Relaxed surfaces of YSc2O4 (Cmcm)

Miller indices refer to the conventional cell with roughly a = 3.1 Å, b = 10.4 Å, c = 10.4 Å. A slab's termination, or an adsorbate's site, needn't be the most stable one. Unless it was free, the lattice is the bulk crystal's, which may come from another functional.

A (130) slab with O added as an adsorbate (33 O, 16 Sc and 8 Y atoms), relaxed in RPBE with the first 34 atoms held:
57
Lattice="7.067 0 0 0 10.4588 0 0 0 24.1458" pbc="T T F"
O 4.147 7.844 6.351
Y 1.952 7.844 6.699
O 7.033 6.434 7.025
O 7.033 9.254 7.025
Sc 4.858 6.058 7.105
Sc 4.858 9.63 7.105
O 2.716 5.517 7.326
O 2.716 10.172 7.326
Sc 0.734 0.632 7.597
Sc 0.734 4.597 7.597
O 5.608 1.104 7.741
O 5.608 4.126 7.741
Y 4.006 2.615 7.838
O 1.57 2.615 8.023
O 2.004 7.844 8.876
Y 6.766 7.844 8.876
O 4.901 6.449 9.259
O 4.901 9.239 9.259
Sc 2.759 5.932 9.42
Sc 2.759 9.756 9.42
O 0.722 0.07 9.644
O 0.722 5.16 9.644
Sc 5.684 0.735 9.9
Sc 5.684 4.495 9.9
O 3.527 1.207 10.012
O 3.527 4.023 10.012
Y 1.701 2.615 10.323
O 6.464 2.615 10.498
O 6.953 7.844 11.148
Y 4.648 7.844 11.323
O 2.822 6.436 11.634
O 2.822 9.252 11.634
Sc 0.665 5.964 11.746
Sc 0.665 9.724 11.746
O 5.618 5.362 11.989
O 5.608 10.395 12.005
Sc 3.525 0.72 12.201
O 1.449 1.215 12.248
Sc 3.611 4.559 12.23
O 1.436 3.995 12.417
O 4.379 2.62 12.743
Y 6.699 2.483 12.812
O 0.645 9.349 13.748
O 4.742 7.841 13.769
Sc 5.649 5.829 14.043
O 0.769 6.305 14.033
Sc 5.605 9.82 14.006
O 3.662 0.359 14.24
Y 2.324 7.978 14.277
O 3.627 4.896 14.383
Sc 1.515 4.349 14.513
O 6.409 3.964 14.576
O 6.383 1.123 14.697
Y 4.346 2.558 14.912
Sc 1.563 0.453 14.98
O 2.166 2.532 15.298
O 2.089 9.294 15.912

A (130) slab with O added as an adsorbate (33 O, 16 Sc and 8 Y atoms), relaxed in RPBE with the first 34 atoms held:
57
Lattice="7.067 0 0 0 10.4588 0 0 0 24.1458" pbc="T T F"
O 4.147 7.844 6.351
Y 1.952 7.844 6.699
O 7.033 6.434 7.025
O 7.033 9.254 7.025
Sc 4.858 6.058 7.105
Sc 4.858 9.63 7.105
O 2.716 5.517 7.326
O 2.716 10.172 7.326
Sc 0.734 0.632 7.597
Sc 0.734 4.597 7.597
O 5.608 1.104 7.741
O 5.608 4.126 7.741
Y 4.006 2.615 7.838
O 1.57 2.615 8.023
O 2.004 7.844 8.876
Y 6.766 7.844 8.876
O 4.901 6.449 9.259
O 4.901 9.239 9.259
Sc 2.759 5.932 9.42
Sc 2.759 9.756 9.42
O 0.722 0.07 9.644
O 0.722 5.16 9.644
Sc 5.684 0.735 9.9
Sc 5.684 4.495 9.9
O 3.527 1.207 10.012
O 3.527 4.023 10.012
Y 1.701 2.615 10.323
O 6.464 2.615 10.498
O 6.953 7.844 11.148
Y 4.648 7.844 11.323
O 2.822 6.436 11.634
O 2.822 9.252 11.634
Sc 0.665 5.964 11.746
Sc 0.665 9.724 11.746
O 5.61 5.268 11.954
O 5.656 10.443 11.955
Sc 3.673 0.636 12.316
O 1.469 1.203 12.399
O 1.468 4.007 12.404
Sc 3.649 4.587 12.364
Y 6.607 2.608 12.784
O 4.314 2.617 12.894
O 4.759 7.891 13.467
Y 2.472 7.622 13.689
O 0.677 6.29 13.859
O 0.852 9.288 13.884
O 3.444 5.444 14.252
O 3.624 0.278 14.379
Sc 1.464 0.87 14.516
Sc 1.381 4.339 14.532
Sc 5.689 6.221 14.484
Sc 5.881 9.333 14.517
O 6.326 4.033 14.703
O 6.436 1.045 14.76
Y 4.481 2.296 15.057
O 2.28 2.635 15.323
O 5.957 7.763 15.696

A (130) slab (32 O, 16 Sc and 8 Y atoms), relaxed in RPBE with the first 34 atoms held:
56
Lattice="7.067 0 0 0 10.4588 0 0 0 24.1458" pbc="T T F"
O 4.147 7.844 6.351
Y 1.952 7.844 6.699
O 7.033 6.434 7.025
O 7.033 9.254 7.025
Sc 4.858 6.058 7.105
Sc 4.858 9.63 7.105
O 2.716 5.517 7.326
O 2.716 10.172 7.326
Sc 0.734 0.632 7.597
Sc 0.734 4.597 7.597
O 5.608 1.104 7.741
O 5.608 4.126 7.741
Y 4.006 2.615 7.838
O 1.57 2.615 8.023
O 2.004 7.844 8.876
Y 6.766 7.844 8.876
O 4.901 6.449 9.259
O 4.901 9.239 9.259
Sc 2.759 5.932 9.42
Sc 2.759 9.756 9.42
O 0.722 0.07 9.644
O 0.722 5.16 9.644
Sc 5.684 0.735 9.9
Sc 5.684 4.495 9.9
O 3.527 1.207 10.012
O 3.527 4.023 10.012
Y 1.701 2.615 10.323
O 6.464 2.615 10.498
O 6.953 7.844 11.148
Y 4.648 7.844 11.323
O 2.822 6.436 11.634
O 2.822 9.252 11.634
Sc 0.665 5.964 11.746
Sc 0.665 9.724 11.746
O 5.629 5.297 12.001
O 5.627 10.389 12.002
Sc 3.594 0.702 12.226
Sc 3.594 4.525 12.225
O 1.449 1.218 12.391
O 1.446 4.008 12.389
O 4.349 2.615 12.772
Y 6.65 2.615 12.769
O 4.783 7.846 13.618
Y 2.351 7.84 13.804
O 0.744 6.333 13.908
O 0.747 9.351 13.906
Sc 5.614 5.858 14.049
Sc 5.623 9.818 14.048
O 3.639 0.299 14.319
O 3.621 4.958 14.322
Sc 1.492 0.823 14.544
Sc 1.502 4.407 14.535
O 6.392 1.203 14.618
O 6.378 4.019 14.617
Y 4.4 2.596 14.945
O 2.202 2.615 15.286

A (130) slab with Cl added as an adsorbate (1 Cl, 32 O, 16 Sc and 8 Y atoms), relaxed in RPBE with the first 34 atoms held:
57
Lattice="7.067 0 0 0 10.4588 0 0 0 24.1458" pbc="T T F"
O 4.147 7.844 6.351
Y 1.952 7.844 6.699
O 7.033 6.434 7.025
O 7.033 9.254 7.025
Sc 4.858 6.058 7.105
Sc 4.858 9.63 7.105
O 2.716 5.517 7.326
O 2.716 10.172 7.326
Sc 0.734 0.632 7.597
Sc 0.734 4.597 7.597
O 5.608 1.104 7.741
O 5.608 4.126 7.741
Y 4.006 2.615 7.838
O 1.57 2.615 8.023
O 2.004 7.844 8.876
Y 6.766 7.844 8.876
O 4.901 6.449 9.259
O 4.901 9.239 9.259
Sc 2.759 5.932 9.42
Sc 2.759 9.756 9.42
O 0.722 0.07 9.644
O 0.722 5.16 9.644
Sc 5.684 0.735 9.9
Sc 5.684 4.495 9.9
O 3.527 1.207 10.012
O 3.527 4.023 10.012
Y 1.701 2.615 10.323
O 6.464 2.615 10.498
O 6.953 7.844 11.148
Y 4.648 7.844 11.323
O 2.822 6.436 11.634
O 2.822 9.252 11.634
Sc 0.665 5.964 11.746
Sc 0.665 9.724 11.746
O 5.637 5.286 11.996
O 5.637 10.4 11.995
Sc 3.594 0.702 12.219
Sc 3.59 4.527 12.219
O 1.445 1.228 12.387
O 1.446 4.001 12.386
O 4.338 2.615 12.779
Y 6.646 2.617 12.765
O 4.793 7.845 13.631
O 0.757 6.316 13.885
Y 2.41 7.839 13.947
O 0.761 9.369 13.888
Sc 5.612 5.845 14.025
Sc 5.615 9.842 14.024
O 3.627 0.265 14.327
O 3.624 4.972 14.323
Sc 1.511 0.828 14.501
Sc 1.509 4.4 14.501
O 6.375 1.205 14.627
O 6.372 4.025 14.631
Y 4.41 2.61 14.945
O 2.213 2.615 15.273
Cl 2.688 7.834 16.517

A (130) slab with H added as an adsorbate (1 H, 32 O, 16 Sc and 8 Y atoms), relaxed in RPBE with the first 34 atoms held:
57
Lattice="7.067 0 0 0 10.4588 0 0 0 24.1458" pbc="T T F"
O 4.147 7.844 6.351
Y 1.952 7.844 6.699
O 7.033 6.434 7.025
O 7.033 9.254 7.025
Sc 4.858 6.058 7.105
Sc 4.858 9.63 7.105
O 2.716 5.517 7.326
O 2.716 10.172 7.326
Sc 0.734 0.632 7.597
Sc 0.734 4.597 7.597
O 5.608 1.104 7.741
O 5.608 4.126 7.741
Y 4.006 2.615 7.838
O 1.57 2.615 8.023
O 2.004 7.844 8.876
Y 6.766 7.844 8.876
O 4.901 6.449 9.259
O 4.901 9.239 9.259
Sc 2.759 5.932 9.42
Sc 2.759 9.756 9.42
O 0.722 0.07 9.644
O 0.722 5.16 9.644
Sc 5.684 0.735 9.9
Sc 5.684 4.495 9.9
O 3.527 1.207 10.012
O 3.527 4.023 10.012
Y 1.701 2.615 10.323
O 6.464 2.615 10.498
O 6.953 7.844 11.148
Y 4.648 7.844 11.323
O 2.822 6.436 11.634
O 2.822 9.252 11.634
Sc 0.665 5.964 11.746
Sc 0.665 9.724 11.746
O 5.636 5.286 11.996
O 5.635 10.402 11.995
Sc 3.588 0.696 12.22
Sc 3.587 4.533 12.221
O 1.444 1.227 12.386
O 1.444 4.001 12.386
O 4.331 2.615 12.779
Y 6.642 2.616 12.766
O 4.798 7.845 13.635
O 0.745 6.313 13.9
O 0.747 9.374 13.899
Sc 5.612 5.848 14.021
Y 2.401 7.842 13.966
Sc 5.614 9.839 14.02
O 3.624 0.266 14.329
O 3.619 4.972 14.328
Sc 1.499 0.832 14.5
Sc 1.499 4.397 14.501
O 6.372 1.206 14.632
O 6.368 4.023 14.632
Y 4.4 2.612 14.942
O 2.206 2.614 15.289
H 2.666 7.851 16.004

A (130) slab with H added as an adsorbate (1 H, 32 O, 16 Sc and 8 Y atoms), relaxed in RPBE with the first 34 atoms held:
57
Lattice="7.067 0 0 0 10.4588 0 0 0 24.1458" pbc="T T F"
O 4.147 7.844 6.351
Y 1.952 7.844 6.699
O 7.033 6.434 7.025
O 7.033 9.254 7.025
Sc 4.858 6.058 7.105
Sc 4.858 9.63 7.105
O 2.716 5.517 7.326
O 2.716 10.172 7.326
Sc 0.734 0.632 7.597
Sc 0.734 4.597 7.597
O 5.608 1.104 7.741
O 5.608 4.126 7.741
Y 4.006 2.615 7.838
O 1.57 2.615 8.023
O 2.004 7.844 8.876
Y 6.766 7.844 8.876
O 4.901 6.449 9.259
O 4.901 9.239 9.259
Sc 2.759 5.932 9.42
Sc 2.759 9.756 9.42
O 0.722 0.07 9.644
O 0.722 5.16 9.644
Sc 5.684 0.735 9.9
Sc 5.684 4.495 9.9
O 3.527 1.207 10.012
O 3.527 4.023 10.012
Y 1.701 2.615 10.323
O 6.464 2.615 10.498
O 6.953 7.844 11.148
Y 4.648 7.844 11.323
O 2.822 6.436 11.634
O 2.822 9.252 11.634
Sc 0.665 5.964 11.746
Sc 0.665 9.724 11.746
O 5.624 5.288 11.988
O 5.631 10.361 11.987
Sc 3.603 0.695 12.225
Sc 3.58 4.502 12.202
O 1.446 1.24 12.393
O 1.458 4.038 12.411
O 4.375 2.607 12.76
Y 6.685 2.678 12.791
O 4.745 7.844 13.701
O 0.66 6.361 13.789
Y 2.352 7.765 13.934
Sc 5.615 5.85 14
O 0.794 9.364 13.953
Sc 5.619 9.859 14.034
O 3.672 4.899 14.284
O 3.64 0.299 14.376
Sc 1.52 0.859 14.501
O 6.403 1.231 14.601
O 6.394 4.063 14.649
Sc 1.571 4.595 14.657
Y 4.391 2.641 14.927
O 2.182 2.68 15.248
H 2.156 6.432 15.763

A (130) slab with OH added as an adsorbate (1 H, 33 O, 16 Sc and 8 Y atoms), relaxed in RPBE with the first 34 atoms held:
58
Lattice="7.067 0 0 0 10.4588 0 0 0 24.1458" pbc="T T F"
O 4.147 7.844 6.351
Y 1.952 7.844 6.699
O 7.033 6.434 7.025
O 7.033 9.254 7.025
Sc 4.858 6.058 7.105
Sc 4.858 9.63 7.105
O 2.716 5.517 7.326
O 2.716 10.172 7.326
Sc 0.734 0.632 7.597
Sc 0.734 4.597 7.597
O 5.608 1.104 7.741
O 5.608 4.126 7.741
Y 4.006 2.615 7.838
O 1.57 2.615 8.023
O 2.004 7.844 8.876
Y 6.766 7.844 8.876
O 4.901 6.449 9.259
O 4.901 9.239 9.259
Sc 2.759 5.932 9.42
Sc 2.759 9.756 9.42
O 0.722 0.07 9.644
O 0.722 5.16 9.644
Sc 5.684 0.735 9.9
Sc 5.684 4.495 9.9
O 3.527 1.207 10.012
O 3.527 4.023 10.012
Y 1.701 2.615 10.323
O 6.464 2.615 10.498
O 6.953 7.844 11.148
Y 4.648 7.844 11.323
O 2.822 6.436 11.634
O 2.822 9.252 11.634
Sc 0.665 5.964 11.746
Sc 0.665 9.724 11.746
O 5.635 5.289 11.996
O 5.635 10.399 11.996
Sc 3.585 0.692 12.219
Sc 3.585 4.537 12.219
O 1.441 1.229 12.378
O 1.441 4.001 12.378
O 4.329 2.615 12.775
Y 6.635 2.615 12.762
O 4.795 7.844 13.654
O 0.742 6.307 13.892
O 0.742 9.381 13.892
Sc 5.617 5.849 14.02
Sc 5.617 9.839 14.02
Y 2.411 7.844 14.099
O 3.618 0.264 14.328
O 3.618 4.965 14.328
Sc 1.491 0.842 14.494
Sc 1.491 4.387 14.494
O 6.368 1.206 14.633
O 6.368 4.023 14.633
Y 4.397 2.615 14.94
O 2.203 2.615 15.297
O 2.595 7.844 16.151
H 2.592 7.844 17.112

A (130) slab with OH added as an adsorbate (1 H, 33 O, 16 Sc and 8 Y atoms), relaxed in RPBE with the first 34 atoms held:
58
Lattice="7.067 0 0 0 10.4588 0 0 0 24.1458" pbc="T T F"
O 4.147 7.844 6.351
Y 1.952 7.844 6.699
O 7.033 6.434 7.025
O 7.033 9.254 7.025
Sc 4.858 6.058 7.105
Sc 4.858 9.63 7.105
O 2.716 5.517 7.326
O 2.716 10.172 7.326
Sc 0.734 0.632 7.597
Sc 0.734 4.597 7.597
O 5.608 1.104 7.741
O 5.608 4.126 7.741
Y 4.006 2.615 7.838
O 1.57 2.615 8.023
O 2.004 7.844 8.876
Y 6.766 7.844 8.876
O 4.901 6.449 9.259
O 4.901 9.239 9.259
Sc 2.759 5.932 9.42
Sc 2.759 9.756 9.42
O 0.722 0.07 9.644
O 0.722 5.16 9.644
Sc 5.684 0.735 9.9
Sc 5.684 4.495 9.9
O 3.527 1.207 10.012
O 3.527 4.023 10.012
Y 1.701 2.615 10.323
O 6.464 2.615 10.498
O 6.953 7.844 11.148
Y 4.648 7.844 11.323
O 2.822 6.436 11.634
O 2.822 9.252 11.634
Sc 0.665 5.964 11.746
Sc 0.665 9.724 11.746
O 5.625 5.339 11.989
O 5.62 10.389 11.991
Sc 3.578 0.72 12.204
Sc 3.603 4.536 12.223
O 1.456 1.191 12.397
O 1.445 3.993 12.394
Y 6.689 2.547 12.792
O 4.382 2.622 12.751
O 4.73 7.847 13.714
O 0.662 9.315 13.771
O 0.777 6.319 13.947
Sc 5.619 5.831 14.046
Y 2.341 7.901 14.024
Sc 5.626 9.828 14.004
O 3.691 0.364 14.29
O 3.632 4.913 14.366
Sc 1.507 4.374 14.519
O 6.433 1.154 14.641
O 6.404 3.994 14.589
Sc 1.555 0.613 14.709
Y 4.373 2.589 14.923
O 2.162 2.54 15.239
O 2.035 9.262 15.91
H 2.732 9.336 16.582

A (130) slab with N added as an adsorbate (1 N, 32 O, 16 Sc and 8 Y atoms), relaxed in RPBE with the first 34 atoms held:
57
Lattice="7.067 0 0 0 10.4588 0 0 0 24.1458" pbc="T T F"
O 4.147 7.844 6.351
Y 1.952 7.844 6.699
O 7.033 6.434 7.025
O 7.033 9.254 7.025
Sc 4.858 6.058 7.105
Sc 4.858 9.63 7.105
O 2.716 5.517 7.326
O 2.716 10.172 7.326
Sc 0.734 0.632 7.597
Sc 0.734 4.597 7.597
O 5.608 1.104 7.741
O 5.608 4.126 7.741
Y 4.006 2.615 7.838
O 1.57 2.615 8.023
O 2.004 7.844 8.876
Y 6.766 7.844 8.876
O 4.901 6.449 9.259
O 4.901 9.239 9.259
Sc 2.759 5.932 9.42
Sc 2.759 9.756 9.42
O 0.722 0.07 9.644
O 0.722 5.16 9.644
Sc 5.684 0.735 9.9
Sc 5.684 4.495 9.9
O 3.527 1.207 10.012
O 3.527 4.023 10.012
Y 1.701 2.615 10.323
O 6.464 2.615 10.498
O 6.953 7.844 11.148
Y 4.648 7.844 11.323
O 2.822 6.436 11.634
O 2.822 9.252 11.634
Sc 0.665 5.964 11.746
Sc 0.665 9.724 11.746
O 5.673 0.088 11.921
O 5.574 5.418 11.953
Sc 3.547 0.738 12.123
O 1.45 1.207 12.12
Sc 3.6 4.54 12.207
O 1.446 3.974 12.397
O 4.369 2.659 12.687
Y 6.617 2.162 12.875
O 4.765 7.814 13.679
O 0.966 9.332 13.804
Sc 5.652 5.812 13.985
O 0.68 6.227 14.006
O 3.512 0.598 14.097
Y 2.442 7.695 14.095
O 3.553 4.968 14.318
O 6.359 3.893 14.5
Sc 1.417 4.25 14.467
Sc 4.83 9.687 14.791
O 5.967 1.022 14.889
Y 4.293 2.62 14.907
Sc 1.829 0.156 15.101
O 2.104 2.55 15.332
N 3.071 9.134 15.721

A (130) slab with N added as an adsorbate (1 N, 32 O, 16 Sc and 8 Y atoms), relaxed in RPBE with the first 34 atoms held:
57
Lattice="7.067 0 0 0 10.4588 0 0 0 24.1458" pbc="T T F"
O 4.147 7.844 6.351
Y 1.952 7.844 6.699
O 7.033 6.434 7.025
O 7.033 9.254 7.025
Sc 4.858 6.058 7.105
Sc 4.858 9.63 7.105
O 2.716 5.517 7.326
O 2.716 10.172 7.326
Sc 0.734 0.632 7.597
Sc 0.734 4.597 7.597
O 5.608 1.104 7.741
O 5.608 4.126 7.741
Y 4.006 2.615 7.838
O 1.57 2.615 8.023
O 2.004 7.844 8.876
Y 6.766 7.844 8.876
O 4.901 6.449 9.259
O 4.901 9.239 9.259
Sc 2.759 5.932 9.42
Sc 2.759 9.756 9.42
O 0.722 0.07 9.644
O 0.722 5.16 9.644
Sc 5.684 0.735 9.9
Sc 5.684 4.495 9.9
O 3.527 1.207 10.012
O 3.527 4.023 10.012
Y 1.701 2.615 10.323
O 6.464 2.615 10.498
O 6.953 7.844 11.148
Y 4.648 7.844 11.323
O 2.822 6.436 11.634
O 2.822 9.252 11.634
Sc 0.665 5.964 11.746
Sc 0.665 9.724 11.746
O 5.601 5.38 11.991
O 5.609 10.409 12.009
Sc 3.485 0.718 12.236
O 1.444 1.231 12.168
Sc 3.604 4.567 12.235
O 1.438 3.996 12.42
O 4.364 2.625 12.728
Y 6.686 2.441 12.837
O 4.803 7.835 13.732
O 0.606 9.4 13.727
Sc 5.668 5.859 14.036
O 0.706 6.283 14.003
Sc 5.603 9.814 14.05
O 3.661 0.357 14.207
O 3.611 4.909 14.341
Y 2.297 8.005 14.395
Sc 1.499 4.352 14.52
O 6.402 3.963 14.553
O 6.293 1.148 14.713
Y 4.323 2.547 14.918
Sc 1.525 0.397 15.152
O 2.167 2.601 15.317
N 2.053 9.249 16.025
